Relaxed point defects in LaTa7O19 (P-6c2)

Each is one defect in a periodic cell, named by the atoms that it adds and removes. Nearby atoms may have rearranged, and its site needn't be the most stable one. Unless it was free, the lattice is the bulk crystal's, which may come from another functional.

One O vacancy (La6O113Ta42), relaxed in r2SCAN:
161
Lattice="-9.3643 -5.4065 0 9.3643 -5.4065 0 0 0 20.0286" pbc="T T T"
Ta 0 -7.209 0.029
La -3.124 -5.403 0.007
La 3.126 -5.407 0.007
Ta 3.121 -1.802 0.009
La -0.002 -0.004 0.007
O -0.614 -8.718 1.143
O 1.614 -6.986 1.143
O -1 -5.922 1.143
O 5.265 -5.925 1.141
O -3.745 -3.291 1.141
O -1.52 -1.597 1.141
O -4.626 -7.028 1.153
O -7.208 -5.899 1.153
O 2.47 -3.292 1.153
O -3.214 -5.457 2.662
O 3.124 -5.301 2.662
O 0.09 -0.055 2.662
O 1.379 -8.89 3.122
O -2.145 -7.562 3.122
O 3.919 -7.529 3.085
Ta -4.204 -7.195 3.123
Ta 5.13 -5.607 3.122
Ta -7.275 -5.45 3.123
O 0.766 -5.174 3.122
O 7.127 -5.036 3.085
O -5.575 -4.694 3.054
O -1.682 -3.654 3.085
Ta -3.952 -3.567 3.122
Ta 2.114 -3.575 3.123
O 4.965 -3.638 3.054
O 0.61 -2.481 3.054
Ta -1.177 -1.639 3.122
Ta -0.717 -8.992 3.151
Ta 1.903 -6.938 3.151
Ta -1.185 -5.696 3.151
O 3.121 -1.802 3.304
O -3.121 -1.802 3.446
O -0.631 -9.111 5.045
O -4.16 -6.803 4.981
O 1.964 -6.804 5.045
O -1.332 -5.71 5.045
O -7.636 -5.607 4.981
O 4.779 -5.595 5.005
O -3.787 -3.877 5.005
O 2.431 -3.809 4.981
O -0.992 -1.341 5.005
O -3.121 -1.802 6.61
O 3.121 -1.802 6.609
O 0 -7.209 6.777
Ta -0.977 -8.972 6.923
O 3.939 -7.668 6.928
Ta 2.016 -7.173 6.923
Ta -4.28 -7.04 6.888
Ta -7.371 -5.593 6.888
Ta 5.08 -5.586 6.874
Ta -1.038 -5.481 6.923
O -5.412 -5.009 6.946
O 6.997 -4.984 6.928
Ta -3.945 -3.621 6.874
O -1.572 -3.567 6.928
Ta 2.286 -3.587 6.888
O 4.611 -3.622 6.946
O 0.801 -2.182 6.946
Ta -1.135 -1.606 6.874
O 1.713 -9.054 6.965
O -2.454 -7.77 6.965
O 0.741 -4.802 6.965
O -0.006 -10.761 7.348
O -3.073 -5.427 7.348
O 3.079 -5.438 7.348
O -0.635 -8.712 8.889
O -4.643 -6.99 8.867
O 1.619 -7.007 8.889
O -7.232 -5.932 8.867
O -0.984 -5.907 8.889
O 5.231 -5.944 8.865
O -3.711 -3.311 8.865
O 2.511 -3.297 8.867
O -1.52 -1.558 8.865
Ta 0 -7.209 10.041
La -9.363 -5.406 10.024
La -3.122 -5.408 10.024
La 3.12 -5.405 10.024
Ta -3.121 -1.802 10.008
Ta 3.121 -1.802 10.027
O 0.603 -8.712 11.174
O -1.604 -6.979 11.174
O 4.641 -6.981 11.17
O -5.243 -5.935 11.171
O 1 -5.934 11.174
O 7.241 -5.935 11.17
O -2.518 -3.304 11.17
O 3.725 -3.305 11.171
O 1.518 -1.573 11.171
O -3.117 -5.404 12.678
O 3.122 -5.411 12.678
O 9.36 -5.404 12.678
O -1.592 -9.009 13.102
O -3.895 -7.67 13.102
O 2.355 -7.688 13.102
Ta 4.248 -7.086 13.145
Ta 7.346 -5.542 13.145
O -7.018 -4.945 13.102
O -0.763 -4.93 13.102
O 5.473 -4.922 13.097
O -4.717 -3.612 13.097
Ta -2.23 -3.591 13.145
O 1.549 -3.605 13.102
O -0.756 -2.279 13.097
Ta 0.88 -9.005 13.162
Ta -1.996 -7.072 13.162
Ta -5.124 -5.557 13.155
Ta 1.116 -5.549 13.162
Ta 3.993 -3.597 13.155
Ta 1.131 -1.659 13.155
O 0 -7.209 13.386
O -3.121 -1.802 13.382
O 3.121 -1.802 13.388
O 0.641 -9.244 15.032
O -2.083 -6.746 15.032
O 4.162 -6.745 15.019
O -4.804 -5.637 15.03
O 1.443 -5.636 15.032
O 7.685 -5.638 15.019
O -2.483 -3.836 15.019
O 3.763 -3.834 15.03
O 1.041 -1.342 15.03
O 0 -7.209 16.664
O -3.121 -1.802 16.662
O 3.121 -1.802 16.673
Ta 0.885 -8.997 16.914
Ta -1.992 -7.081 16.914
Ta 4.25 -7.068 16.894
Ta 7.361 -5.553 16.894
Ta -5.132 -5.547 16.907
Ta 1.106 -5.548 16.914
O 5.473 -4.938 16.95
O -4.703 -3.605 16.95
Ta -2.247 -3.598 16.894
Ta 4.005 -3.595 16.907
O -0.77 -2.271 16.95
Ta 1.127 -1.671 16.907
O -1.589 -9.017 16.951
O -3.885 -7.687 16.96
O 2.36 -7.68 16.951
O -7.008 -4.928 16.96
O -0.772 -4.929 16.951
O 1.529 -3.605 16.96
O -3.124 -5.408 17.374
O 3.121 -5.404 17.374
O 0.003 -0.001 17.374
O 0.601 -8.71 18.879
O -1.601 -6.978 18.879
O 4.636 -6.978 18.875
O -5.241 -5.936 18.888
O 1 -5.938 18.879
O 7.246 -5.932 18.875
O -2.518 -3.309 18.875
O 3.723 -3.306 18.888
O 1.518 -1.571 18.888
Ta -3.121 -1.802 20.011
